Relaxed structures from a DFT study of the I2 stacking fault on (0001) in a random wurtzite Zn0.833Cd0.167O alloy

They can include metastable forms and reference structures, such as a clean host or a free molecule. Learned potentials proposed many of the starting structures, and made any amorphous part.

The alloy (Cd12O72Zn60), relaxed in r2SCAN:
144
Lattice="9.8891 -5.7095 0 0 11.4189 0 1.6482 -0.9516 15.9038" pbc="T T T"
Cd 1.621 6.665 0.227
Zn 8.281 -4.734 0.345
Zn 9.832 -1.982 0.263
Zn 6.622 -1.855 0.336
Zn 3.308 -1.813 0.284
Zn 1.612 0.919 0.281
Zn 4.965 0.924 0.282
Zn 8.221 0.954 0.346
Zn 3.307 3.696 0.309
Zn 6.627 3.73 0.367
Zn 9.886 3.832 0.376
Cd 5.008 6.687 0.363
O 9.696 -2.02 2.234
O 5.119 0.875 2.24
O 6.58 -1.948 2.324
O 3.301 -1.831 2.272
O 1.495 0.867 2.258
O 8.282 0.924 2.346
O 3.435 3.882 2.265
O 8.199 6.622 2.324
O 6.636 3.76 2.353
O 9.88 3.804 2.359
O 1.627 6.875 2.395
O 4.948 6.689 2.554
Zn 9.82 -3.853 2.945
Zn 4.968 -0.967 2.903
Zn 8.241 4.746 2.947
Cd 1.567 4.77 2.921
Zn 6.641 -3.81 3.01
Zn 8.19 -0.965 2.964
Cd 3.315 1.83 2.988
Zn 6.644 1.881 2.968
Zn 9.839 1.949 3.034
Zn 5.044 4.748 2.989
Zn 3.301 7.717 2.952
Zn 1.632 10.435 2.954
O 9.91 -3.792 4.929
O 4.934 -0.781 4.864
O 8.274 4.721 4.948
O 3.177 7.735 4.901
O 6.786 -3.894 4.979
O 1.635 -0.919 4.959
O 8.211 -0.946 4.968
O 6.577 1.894 4.96
O 9.825 1.926 5.038
O 5.116 4.642 4.976
O 1.457 4.716 5.091
O 3.269 1.92 5.175
Zn 9.866 -5.679 5.519
Zn 8.318 -2.828 5.62
Zn 3.282 -0.017 5.616
Zn 6.583 0.019 5.576
Zn 8.17 2.865 5.608
Cd 3.323 5.694 5.627
Zn 6.678 5.666 5.638
Zn 1.585 8.608 5.589
Cd 5.016 -2.815 5.654
Zn 9.799 0.042 5.676
Zn 4.965 2.802 5.685
Zn 1.603 2.854 5.663
O 9.74 -5.591 7.482
O 8.244 -2.805 7.611
O 3.437 -0.131 7.581
O 6.552 -0.055 7.561
O 8.03 2.796 7.604
O 1.644 3.044 7.621
O 6.571 5.713 7.635
O 1.808 8.491 7.564
O 9.876 0.059 7.684
O 4.884 2.815 7.681
O 5.026 -2.896 7.834
O 3.354 5.709 7.819
Zn 8.175 -4.691 8.241
Zn 8.151 0.907 8.182
Cd 9.881 3.791 8.215
Zn 6.639 -1.88 8.325
Zn 9.867 -1.862 8.257
Zn 4.972 0.91 8.272
Cd 1.69 0.974 8.275
Zn 3.294 3.82 8.341
Zn 6.473 3.836 8.266
Zn 1.689 6.649 8.276
Zn 3.366 9.462 8.308
Zn 4.98 6.643 8.386
O 8.054 0.83 10.131
O 9.885 -2.101 10.215
O 8.238 6.647 10.234
O 3.369 -1.854 10.281
O 6.621 -1.914 10.305
O 4.918 0.935 10.263
O 3.232 3.828 10.328
O 6.371 3.923 10.255
O 1.791 6.745 10.251
O 10.069 3.911 10.405
O 4.943 6.697 10.367
O 1.704 0.961 10.452
Cd 8.197 2.871 10.822
Zn 9.897 -5.616 10.939
Zn 8.231 -2.891 10.92
Zn 4.972 -2.823 10.91
Cd 9.89 -0.027 10.9
Zn 4.841 2.817 10.881
Zn 6.594 5.779 10.911
Zn 1.784 8.593 10.924
Zn 3.323 -0.012 10.984
Zn 6.511 -0.04 10.954
Zn 1.639 2.853 10.98
Zn 3.33 5.712 10.954
O 9.88 -5.534 12.899
O 4.984 -2.789 12.894
O 8.251 -2.777 12.902
O 6.566 -0.012 12.941
O 4.759 2.711 12.855
O 6.633 5.896 12.888
O 1.859 8.458 12.881
O 3.278 -0.039 12.969
O 8.259 2.661 12.974
O 1.603 2.875 12.961
O 3.327 5.669 12.975
O 9.905 -0.029 13.078
Zn 1.671 0.98 13.546
Cd 6.515 3.814 13.522
Zn 4.941 6.748 13.475
Zn 8.27 -4.64 13.566
Zn 3.36 -1.918 13.595
Zn 6.611 -1.901 13.565
Zn 9.878 -1.916 13.626
Zn 8.226 0.845 13.641
Zn 4.917 0.889 13.593
Zn 3.252 3.762 13.559
Cd 9.982 3.816 13.583
Zn 1.665 6.636 13.572
O 4.982 6.846 15.437
O 8.421 -4.639 15.53
O 1.658 0.908 15.532
O 11.36 1.069 15.535
O 3.295 3.604 15.55
O 6.633 -1.906 15.554
O 9.904 -1.876 15.608
O 4.939 0.86 15.592
O 8.236 0.915 15.613
O 3.272 9.503 15.577
O 6.61 3.643 15.687
O 9.873 3.827 15.771

The alloy (Cd12O72Zn60), relaxed in r2SCAN:
144
Lattice="9.8891 -5.7095 0 0 11.4189 0 -1.6482 -0.9516 15.9054" pbc="T T T"
Zn 9.844 -1.973 0.287
Zn 6.601 -1.857 0.305
Zn 3.311 -1.828 0.317
Zn 1.608 0.934 0.261
Zn 4.96 0.909 0.323
Zn 8.207 0.957 0.306
Zn 3.307 3.692 0.287
Cd 1.633 6.66 0.277
Cd 5.007 6.679 0.319
Zn -0.016 9.562 0.335
Zn 8.273 -4.723 0.355
Zn 6.615 3.733 0.389
O 1.474 0.898 2.229
O 3.443 3.857 2.234
O 8.187 -4.763 2.341
O 3.302 -1.88 2.314
O 6.545 -1.947 2.28
O 5.109 0.831 2.294
O 8.247 0.936 2.296
O -0.162 3.721 2.266
O -0.03 9.555 2.311
O 6.626 3.762 2.384
O 4.962 6.662 2.498
O 1.655 6.868 2.455
Zn 1.625 -0.963 2.887
Zn 8.152 -0.955 2.881
Zn -0.074 7.682 2.912
Zn 6.604 -3.785 2.995
Zn 4.96 -1.008 2.984
Cd 3.294 1.823 2.985
Zn -0.072 1.873 2.969
Zn 6.633 1.876 2.995
Zn 5.012 4.747 2.996
Cd 1.622 4.755 2.989
Zn 8.233 4.773 2.951
Zn 3.352 7.667 3.03
O 8.054 -0.989 4.856
O 1.653 -0.786 4.853
O -0.166 7.709 4.864
O 6.619 -3.781 4.974
O 4.918 -0.968 4.981
O -0.009 1.937 4.969
O 6.54 1.912 5.003
O 4.982 4.705 4.994
O 8.226 4.81 4.964
O 3.46 7.526 5.004
O 3.285 1.877 5.164
O 1.8 4.649 5.164
Zn 6.573 5.751 5.54
Zn 5.008 -2.849 5.643
Zn 8.236 -2.822 5.556
Zn -0.002 0.024 5.553
Zn 3.293 -0.034 5.632
Zn 6.534 0.017 5.611
Zn 8.163 2.921 5.576
Cd 1.662 8.589 5.632
Zn 1.629 2.776 5.735
Zn 4.912 2.852 5.667
Cd -0.054 5.692 5.652
Zn 3.396 5.673 5.689
O 8.267 -2.624 7.522
O 0.149 -0.102 7.53
O 8.408 2.795 7.549
O 6.462 5.844 7.505
O 4.957 -2.813 7.63
O 3.271 -0.08 7.607
O 6.607 0.051 7.624
O 1.573 2.798 7.724
O 4.768 2.794 7.666
O 3.291 5.711 7.685
O 0.045 5.725 7.832
O 1.72 8.525 7.817
Cd 8.307 -4.684 8.24
Zn 6.594 -1.862 8.225
Zn 4.885 0.885 8.18
Cd 6.613 3.816 8.241
Zn 3.343 -1.91 8.338
Zn 1.688 0.892 8.288
Zn 8.27 0.963 8.282
Zn -0.001 3.836 8.348
Zn 3.179 3.822 8.278
Zn 4.894 6.726 8.271
Zn 0.072 9.493 8.286
Zn 1.683 6.648 8.382
O 4.782 0.803 10.13
O 6.603 -2.104 10.186
O 3.325 -1.928 10.314
O 1.626 0.926 10.275
O 8.375 1.041 10.254
O -0.067 3.829 10.328
O 3.075 3.916 10.271
O 4.948 6.647 10.258
O 0.071 9.57 10.264
O 8.306 -4.744 10.421
O 6.78 3.91 10.429
O 1.645 6.697 10.365
Cd 4.907 2.853 10.801
Zn 4.947 -2.885 10.917
Zn 3.225 -0.049 10.949
Cd 6.607 -0.045 10.927
Zn 1.541 2.811 10.883
Zn 8.387 2.885 10.937
Zn 0.032 5.715 10.949
Zn 3.295 5.777 10.911
Zn 6.616 5.808 10.935
Zn 1.668 8.595 10.908
Zn 8.234 -2.861 10.98
Zn 0.024 -0.013 10.987
O 4.957 -2.769 12.9
O 3.27 -0.014 12.936
O 1.455 2.707 12.857
O 8.453 2.751 12.895
O 3.331 5.898 12.891
O 6.593 5.891 12.894
O 1.683 8.629 12.891
O 8.196 -2.832 12.956
O -0.023 -0.038 12.971
O 4.966 2.652 12.957
O 0.027 5.67 12.967
O 6.609 -0.028 13.103
Cd 3.222 3.806 13.499
Zn 1.637 6.749 13.476
Zn 4.976 6.78 13.548
Zn 8.264 -4.723 13.554
Zn 3.308 -1.9 13.562
Zn 6.585 -1.922 13.635
Zn 4.919 0.847 13.648
Zn 1.625 0.884 13.592
Zn 8.267 0.926 13.584
Zn -0.045 3.768 13.562
Cd 6.673 3.822 13.572
Zn 0.07 9.503 13.604
O 1.67 6.847 15.437
O 8.241 -4.787 15.537
O 5.125 -4.639 15.511
O 8.08 1.064 15.547
O -0.003 3.614 15.55
O 3.316 -1.903 15.552
O 6.609 -1.885 15.614
O 1.651 0.851 15.59
O 4.915 0.919 15.622
O -0.013 9.507 15.586
O 3.314 3.632 15.665
O 6.554 3.839 15.765

The alloy (Cd12O72Zn60), relaxed in r2SCAN:
144
Lattice="9.8891 -5.7095 0 0 11.4189 0 0 1.9032 15.9076" pbc="T T T"
Zn 1.601 0.923 0.239
Zn 9.849 -1.979 0.28
Zn 6.623 -1.868 0.315
Zn 3.313 -1.835 0.311
Zn 4.968 0.902 0.304
Zn 8.21 0.949 0.307
Zn 3.299 3.709 0.275
Zn 9.864 3.834 0.343
Cd 1.63 6.66 0.303
Cd 5.007 6.678 0.323
Zn 8.276 -4.731 0.365
Zn 6.61 3.73 0.398
O 1.468 0.873 2.209
O 3.417 3.909 2.222
O 6.608 -1.966 2.292
O 9.749 -2.005 2.256
O 5.118 0.816 2.276
O 8.245 0.92 2.295
O 9.827 3.808 2.319
O 3.314 9.544 2.312
O 6.601 3.76 2.394
O 8.196 6.633 2.351
O 4.966 6.68 2.5
O 1.648 6.891 2.478
Zn 5.002 -1.031 2.947
Zn 8.199 -0.961 2.915
Cd 3.296 1.839 2.882
Zn 1.604 10.427 2.852
Zn 9.827 -3.851 2.963
Zn 6.633 1.867 2.986
Zn 9.793 1.951 2.961
Cd 1.603 4.776 3.021
Zn 4.996 4.766 3.003
Zn 8.216 4.754 2.978
Zn 6.62 7.613 3.018
Zn 3.357 7.677 3.042
O 1.528 10.54 4.807
O 5.114 -1.069 4.926
O 8.247 -0.935 4.909
O 9.665 1.869 4.924
O 9.885 -3.77 4.964
O 6.553 1.896 4.984
O 3.28 2.062 5.041
O 4.935 4.75 4.998
O 8.197 4.779 4.996
O 3.457 7.529 5.018
O 6.649 7.58 5.001
O 1.611 4.79 5.209
Zn 8.24 -2.805 5.538
Zn 9.853 5.74 5.544
Zn 6.638 0.005 5.6
Zn 9.819 0.036 5.615
Zn 4.951 2.879 5.628
Zn 8.152 2.896 5.635
Zn 6.549 5.707 5.615
Cd 1.61 8.515 5.615
Cd 3.338 -0.025 5.657
Zn 1.615 2.862 5.674
Zn 3.319 5.669 5.696
Zn 5.038 8.514 5.664
O 8.11 -2.712 7.498
O 0.187 11.346 7.524
O 6.586 0.047 7.596
O 9.878 0.243 7.573
O 1.771 2.75 7.637
O 4.92 2.812 7.609
O 8.241 2.923 7.643
O 6.411 5.658 7.616
O 3.246 5.676 7.694
O 4.932 8.571 7.654
O 3.375 -0.044 7.836
O 1.703 8.571 7.8
Zn 8.203 1.009 8.238
Zn 6.529 3.769 8.193
Cd 8.272 6.661 8.195
Zn 6.534 -1.83 8.252
Zn 1.722 0.909 8.315
Zn 4.987 0.973 8.327
Zn 3.33 3.771 8.293
Cd 0.04 3.898 8.284
Zn 1.651 6.683 8.33
Zn 4.843 6.688 8.274
Zn 0.041 9.516 8.267
Zn 3.33 9.494 8.384
O 6.428 3.678 10.141
O 6.594 -1.913 10.242
O 8.239 0.759 10.196
O 0.141 9.606 10.24
O 4.975 0.939 10.308
O 1.723 0.999 10.29
O 3.277 3.793 10.283
O 1.585 6.685 10.315
O 4.73 6.778 10.263
O 8.435 6.769 10.388
O 3.296 9.551 10.363
O 0.062 3.826 10.459
Cd 6.566 5.728 10.805
Zn 8.257 -2.762 10.931
Zn 3.327 0.03 10.913
Zn 6.588 -0.031 10.92
Cd 8.258 2.823 10.921
Zn 3.193 5.677 10.885
Zn 1.682 8.57 10.944
Zn 4.947 8.637 10.912
Zn 0.139 11.448 10.935
Zn 9.881 0.008 10.979
Zn 1.678 2.843 10.99
Zn 4.874 2.815 10.955
O 8.235 -2.682 12.89
O 3.336 0.061 12.897
O 6.604 0.081 12.901
O 4.919 2.839 12.944
O 3.105 5.566 12.86
O 4.98 8.754 12.891
O 0.206 11.313 12.893
O 9.845 0.025 12.955
O 1.629 2.814 12.98
O 6.619 5.51 12.958
O 1.676 8.526 12.958
O 8.258 2.827 13.097
Zn 0.018 3.84 13.542
Cd 4.875 6.663 13.501
Zn 3.284 9.599 13.481
Zn 6.626 -1.787 13.555
Zn 1.716 0.932 13.601
Zn 8.233 0.933 13.631
Zn 4.959 0.951 13.569
Zn 3.273 3.742 13.594
Zn 6.572 3.705 13.646
Zn 1.601 6.628 13.558
Cd 8.324 6.675 13.589
Zn 0.028 9.486 13.584
O 3.313 9.692 15.442
O 9.883 -1.938 15.529
O 6.778 -1.794 15.516
O 9.73 3.908 15.545
O 1.64 6.479 15.542
O 1.63 0.926 15.588
O 4.977 0.937 15.561
O 8.263 0.966 15.608
O 3.299 3.71 15.599
O 6.57 3.774 15.622
O 4.965 6.487 15.664
O 8.2 6.687 15.777

The alloy (Cd12O72Zn60), relaxed in r2SCAN:
144
Lattice="9.8891 -5.7095 0 0 11.4189 0 -1.6482 0.9516 15.9032" pbc="T T T"
Zn 9.834 -1.979 0.27
Zn 6.622 -1.854 0.328
Zn 3.301 -1.808 0.321
Zn 1.61 0.93 0.272
Zn 4.959 0.924 0.278
Zn 8.215 0.951 0.325
Zn 3.312 3.694 0.278
Cd 1.614 6.671 0.296
Cd 5.011 6.676 0.318
Zn 8.273 -4.723 0.356
Zn 6.61 3.734 0.377
Zn -0.016 9.556 0.355
O 1.489 0.891 2.242
O 5.108 0.864 2.235
O -0.169 3.702 2.242
O 3.455 3.866 2.226
O 6.598 -1.941 2.311
O 3.288 -1.825 2.324
O 8.271 0.916 2.318
O 8.185 6.65 2.344
O -0.04 9.54 2.329
O 6.605 3.765 2.37
O 4.962 6.681 2.5
O 1.631 6.886 2.481
Zn 4.99 -0.971 2.91
Zn 6.639 1.869 2.949
Cd 1.612 4.75 2.92
Zn 8.214 4.763 2.937
Zn 1.588 10.464 2.943
Zn 6.61 -3.79 3.017
Zn 8.205 -0.963 2.96
Cd 3.31 1.833 2.984
Zn -0.066 1.866 2.956
Zn 5.007 4.765 3.007
Zn -0.091 7.69 2.992
Zn 3.344 7.707 2.976
O 5.102 -0.857 4.869
O 1.472 -0.826 4.92
O 0.001 1.929 4.938
O 6.585 1.88 4.932
O 8.173 4.773 4.93
O 3.438 7.607 4.923
O 6.631 -3.804 5.005
O 8.28 -0.96 4.962
O 4.965 4.733 5.009
O -0.202 7.726 4.96
O 1.687 4.587 5.081
O 3.313 1.881 5.165
Zn 8.28 -4.771 5.525
Zn 6.62 -1.903 5.558
Zn 8.181 0.922 5.614
Zn 4.993 0.954 5.629
Zn -0.003 3.783 5.638
Zn 6.603 3.751 5.556
Zn 4.991 6.642 5.59
Cd 1.601 6.693 5.624
Zn -0.09 9.587 5.609
Cd 3.294 -1.779 5.662
Zn 1.603 1.015 5.663
Zn 3.356 3.793 5.698
O 8.428 -4.847 7.483
O 6.422 -1.883 7.526
O 6.601 3.578 7.546
O 4.931 0.885 7.607
O 8.214 0.892 7.614
O 0.153 3.91 7.612
O 4.785 6.724 7.59
O 0.006 9.518 7.598
O 1.692 0.995 7.652
O 3.331 3.863 7.687
O 3.223 -1.857 7.841
O 1.58 6.734 7.816
Zn 6.561 -0.04 8.225
Zn 4.911 2.771 8.178
Zn 8.295 2.795 8.207
Cd 6.597 5.658 8.197
Cd 8.241 -2.833 8.273
Zn 0.101 -0.023 8.256
Zn 3.298 0.05 8.344
Zn 1.704 2.883 8.288
Zn -0.034 5.74 8.327
Zn 3.207 5.75 8.302
Zn 4.869 8.575 8.286
Zn 1.588 8.611 8.381
O 4.799 2.707 10.134
O 6.595 -0.225 10.192
O 0.094 0.043 10.24
O 8.407 2.917 10.189
O 3.315 -0.003 10.326
O 1.631 2.853 10.282
O -0.08 5.735 10.319
O 3.096 5.818 10.305
O 4.951 8.53 10.278
O 6.795 5.795 10.394
O 1.62 8.619 10.367
O 8.298 -2.859 10.452
Cd 4.927 4.752 10.809
Zn 4.929 -0.993 10.913
Zn 1.677 -0.913 10.941
Cd 6.637 1.846 10.89
Zn 1.534 4.735 10.89
Zn 8.404 4.765 10.89
Zn 3.273 7.695 10.914
Zn 6.611 -3.741 10.951
Zn 8.235 -0.972 10.985
Zn 0.037 1.882 10.968
Zn 3.23 1.876 10.957
Zn 0.035 7.608 10.97
O 6.588 -3.643 12.908
O 1.685 -0.886 12.914
O 4.953 -0.87 12.897
O 3.274 1.891 12.944
O 1.45 4.619 12.862
O 8.462 4.641 12.856
O 3.32 7.813 12.898
O 8.198 -0.935 12.962
O -0.021 1.857 12.957
O 4.977 4.557 12.963
O 0.029 7.572 12.978
O 6.618 1.871 13.07
Zn 8.265 -2.83 13.546
Cd 3.229 5.713 13.48
Zn 1.633 8.654 13.505
Zn 4.976 -2.737 13.552
Zn 0.058 -0.015 13.598
Zn 3.316 0.003 13.573
Zn 6.582 -0.017 13.621
Zn 4.937 2.747 13.636
Zn 1.618 2.789 13.578
Zn 8.263 2.828 13.578
Zn -0.05 5.671 13.576
Cd 6.696 5.707 13.582
O 8.244 -2.892 15.532
O 5.127 -2.73 15.517
O 8.072 2.972 15.538
O 1.661 8.756 15.467
O 3.326 -0.008 15.564
O 6.61 0.025 15.599
O 1.64 2.76 15.574
O 4.935 2.822 15.61
O -0.006 5.528 15.563
O 3.314 5.539 15.647
O -0.026 11.41 15.58
O 6.558 5.741 15.772

The alloy (Cd12O72Zn60), relaxed in r2SCAN:
144
Lattice="9.8891 -5.7095 0 0 11.4189 0 0 -1.9032 15.9046" pbc="T T T"
Zn 9.837 -1.984 0.276
Zn 6.617 -1.856 0.32
Zn 3.311 -1.81 0.326
Zn 1.606 0.937 0.26
Zn 4.964 0.922 0.288
Zn 8.21 0.95 0.319
Zn 3.305 3.7 0.274
Cd 1.625 6.664 0.302
Cd 5.01 6.676 0.307
Zn 8.273 -4.724 0.359
Zn 6.609 3.733 0.388
Zn 9.871 3.847 0.351
O 9.721 -2.025 2.246
O 1.478 0.904 2.233
O 5.123 0.867 2.249
O 3.434 3.881 2.22
O 8.177 -4.772 2.343
O 6.585 -1.939 2.3
O 3.308 -1.824 2.332
O 8.257 0.916 2.315
O 9.846 3.834 2.331
O 6.598 3.773 2.381
O 4.952 6.682 2.483
O 1.64 6.873 2.486
Zn 5.003 -0.96 2.946
Zn 8.199 -0.974 2.934
Zn 1.602 -0.947 2.904
Zn 9.808 -3.856 2.982
Zn 6.597 -3.789 2.999
Cd 3.312 1.839 2.953
Zn 6.642 1.884 2.978
Zn 9.801 1.97 2.956
Cd 1.595 4.74 2.961
Zn 4.99 4.773 2.999
Zn 8.208 4.767 2.95
Zn 3.348 7.706 2.992
O 8.271 -0.985 4.925
O 1.511 -0.806 4.874
O 5.134 -0.822 4.913
O 9.691 1.992 4.921
O 3.438 7.605 4.943
O 6.593 -3.794 4.973
O 9.85 -3.83 4.974
O 6.602 1.931 4.971
O 4.919 4.751 4.991
O 8.176 4.778 4.953
O 3.333 1.9 5.128
O 1.624 4.556 5.127
Zn 9.842 3.868 5.507
Zn 8.201 -4.767 5.57
Zn 6.634 -1.918 5.579
Zn 8.188 0.891 5.562
Zn 1.632 1.029 5.628
Zn 6.563 3.817 5.583
Zn 4.992 6.64 5.627
Cd 1.596 6.684 5.62
Zn 9.825 -1.973 5.67
Cd 3.305 -1.767 5.651
Zn 5.002 1.004 5.657
Zn 3.332 3.795 5.704
O 8.089 -4.745 7.541
O 8.244 0.719 7.55
O 0.215 9.443 7.459
O 6.57 -1.973 7.563
O 4.982 0.994 7.647
O 1.824 1.075 7.604
O 6.451 3.857 7.579
O 4.896 6.677 7.63
O 9.85 -1.958 7.664
O 3.27 3.872 7.684
O 3.363 -1.847 7.83
O 1.648 6.669 7.811
Zn 8.191 -2.897 8.228
Zn 6.551 -0.101 8.163
Cd 8.276 2.808 8.18
Zn 6.515 5.718 8.248
Zn 4.974 -2.88 8.31
Cd 0.031 0.037 8.271
Zn 3.361 0.064 8.337
Zn 1.65 2.921 8.295
Zn 4.868 2.885 8.268
Zn 0.027 5.644 8.28
Zn 3.298 5.736 8.335
Zn 1.74 8.567 8.34
O 6.43 -0.162 10.118
O 8.238 -3.082 10.194
O 6.595 5.671 10.242
O 4.972 -2.899 10.3
O 3.28 0.014 10.32
O 1.587 2.898 10.293
O 4.746 2.96 10.266
O 0.132 5.767 10.258
O 3.294 5.751 10.33
O 1.726 8.618 10.316
O 8.438 2.942 10.382
O 0.062 0.007 10.451
Cd 6.573 1.886 10.787
Zn 6.584 -3.866 10.917
Zn 4.869 -1.015 10.937
Cd 8.25 -1.023 10.92
Zn 3.188 1.899 10.9
Zn 4.934 4.827 10.903
Zn 8.26 4.828 10.93
Zn 0.144 7.621 10.927
Zn 3.323 7.635 10.933
Zn 1.684 -0.955 11.001
Zn 0.008 1.902 10.965
Zn 1.692 4.77 10.961
O 9.849 -3.782 12.946
O 6.604 -3.728 12.897
O 4.922 -0.971 12.931
O 6.624 1.698 12.943
O 3.102 1.773 12.869
O 8.234 4.925 12.889
O 4.971 4.954 12.886
O 0.211 7.503 12.891
O 3.334 7.674 12.91
O 1.628 -0.989 12.985
O 1.682 4.722 12.972
O 8.262 -0.985 13.096
Zn 0.017 0.033 13.54
Cd 4.887 2.858 13.484
Zn 3.285 5.797 13.502
Zn 6.625 5.824 13.548
Zn 4.963 -2.854 13.569
Zn 8.234 -2.878 13.627
Zn 3.277 -0.06 13.58
Zn 6.575 -0.107 13.636
Zn 1.597 2.823 13.572
Cd 8.327 2.862 13.584
Zn 0.024 5.681 13.587
Zn 1.712 8.55 13.606
O 9.885 -5.747 15.525
O 6.776 -5.587 15.511
O 3.309 5.903 15.463
O 4.974 -2.858 15.559
O 8.259 -2.835 15.605
O 3.295 -0.094 15.58
O 6.58 -0.028 15.61
O 9.726 0.111 15.552
O 1.636 2.672 15.556
O 4.963 2.681 15.649
O 1.629 8.554 15.592
O 8.203 2.885 15.774

The alloy (Cd12O72Zn60), relaxed in r2SCAN:
144
Lattice="9.8891 -5.7095 0 0 11.4189 0 1.6482 0.9516 15.9011" pbc="T T T"
Zn 9.84 -1.978 0.283
Zn 6.618 -1.855 0.317
Zn 3.312 -1.81 0.336
Zn 1.61 0.935 0.274
Zn 4.968 0.922 0.288
Zn 8.212 0.952 0.314
Zn 3.308 3.7 0.284
Zn 9.869 3.848 0.338
Cd 1.624 6.661 0.293
Cd 5.015 6.681 0.32
Zn 8.271 -4.724 0.355
Zn 6.619 3.736 0.383
O 1.485 0.895 2.25
O 5.128 0.865 2.247
O 3.445 3.885 2.232
O 9.726 -2.014 2.257
O 6.585 -1.936 2.296
O 8.258 0.924 2.307
O 9.838 3.829 2.317
O 8.172 6.651 2.34
O 3.307 9.592 2.341
O 6.615 3.778 2.374
O 4.963 6.694 2.496
O 1.641 6.864 2.477
Zn 5.005 -0.96 2.95
Zn 8.192 -0.961 2.927
Zn 1.589 10.451 2.907
Zn 9.805 -3.857 2.968
Cd 3.323 1.839 2.954
Zn 6.644 1.89 2.973
Zn 9.806 1.969 2.953
Cd 1.607 4.741 2.981
Zn 5.013 4.779 2.99
Zn 8.219 4.774 2.96
Zn 6.606 7.645 3.02
Zn 3.343 7.698 2.991
O 8.247 -0.954 4.917
O 5.122 -0.821 4.917
O 9.702 1.977 4.916
O 3.421 7.581 4.941
O 1.471 10.552 4.879
O 9.849 -3.835 4.96
O 6.591 1.945 4.961
O 4.973 4.766 4.98
O 8.194 4.804 4.962
O 6.606 7.663 4.998
O 3.337 1.893 5.132
O 1.651 4.529 5.154
Zn 9.8 -1.967 5.608
Zn 6.628 -1.88 5.63
Zn 8.175 0.917 5.568
Zn 1.63 0.988 5.56
Zn 6.6 3.821 5.596
Zn 9.807 3.83 5.564
Cd 1.591 6.66 5.647
Zn 5.001 6.655 5.612
Zn 8.203 6.672 5.602
Cd 3.3 9.636 5.63
Zn 5.01 1.001 5.673
Zn 3.398 3.798 5.682
O 1.82 0.878 7.515
O 9.899 3.6 7.549
O 6.526 -1.887 7.62
O 9.699 -1.893 7.575
O 8.214 0.873 7.554
O 6.628 3.835 7.596
O 4.901 6.72 7.61
O 8.077 6.712 7.589
O 5.017 0.981 7.66
O 3.519 3.937 7.652
O 1.614 6.63 7.846
O 3.299 9.536 7.806
Zn 8.205 2.757 8.131
Cd 1.685 2.93 8.247
Zn 6.487 5.718 8.228
Cd 9.888 5.676 8.234
Zn 8.131 -2.852 8.269
Zn 3.398 0.03 8.31
Zn 6.607 -0.022 8.287
Zn 9.822 -0.043 8.264
Zn 5.037 2.863 8.301
Zn 3.321 5.774 8.339
Zn 1.673 8.548 8.326
Zn 4.936 8.568 8.314
O 8.081 2.69 10.092
O 9.869 -0.233 10.229
O 6.38 5.8 10.23
O 8.227 -2.899 10.256
O 6.606 -0.047 10.274
O 3.388 0.064 10.287
O 4.941 2.841 10.289
O 3.249 5.747 10.331
O 1.787 8.649 10.298
O 4.939 8.593 10.31
O 1.711 2.868 10.438
O 10.073 5.802 10.429
Cd 8.202 4.733 10.784
Zn 9.91 -3.716 10.932
Zn 8.21 -1.015 10.923
Zn 4.965 -0.942 10.918
Zn 6.53 1.832 10.93
Cd 9.902 1.838 10.911
Zn 4.844 4.722 10.891
Zn 6.568 7.658 10.898
Zn 1.805 10.506 10.938
Zn 3.33 1.906 10.99
Zn 1.654 4.757 10.972
Zn 3.34 7.624 10.973
O 9.886 -3.626 12.893
O 4.982 -0.894 12.896
O 8.243 -0.873 12.901
O 6.572 1.88 12.922
O 8.261 4.55 12.939
O 4.757 4.616 12.862
O 6.615 7.801 12.879
O 1.867 10.367 12.9
O 3.279 1.867 12.976
O 1.61 4.78 12.954
O 3.334 7.576 12.982
O 9.911 1.87 13.089
Zn 8.267 -2.742 13.544
Zn 1.671 2.888 13.55
Cd 6.529 5.71 13.496
Zn 4.936 8.653 13.505
Zn 3.369 -0.009 13.609
Zn 6.604 0 13.57
Zn 9.88 -0.024 13.621
Zn 8.224 2.745 13.631
Zn 4.928 2.788 13.582
Zn 3.252 5.671 13.567
Cd 9.968 5.72 13.561
Zn 1.672 8.539 13.578
O 8.423 -2.731 15.506
O 1.65 2.819 15.536
O 11.376 2.966 15.543
O 4.963 8.76 15.465
O 3.283 -0.007 15.593
O 6.62 -0.003 15.558
O 9.91 0.019 15.602
O 4.945 2.761 15.582
O 8.228 2.828 15.604
O 3.291 5.522 15.553
O 6.613 5.539 15.658
O 9.853 5.744 15.754
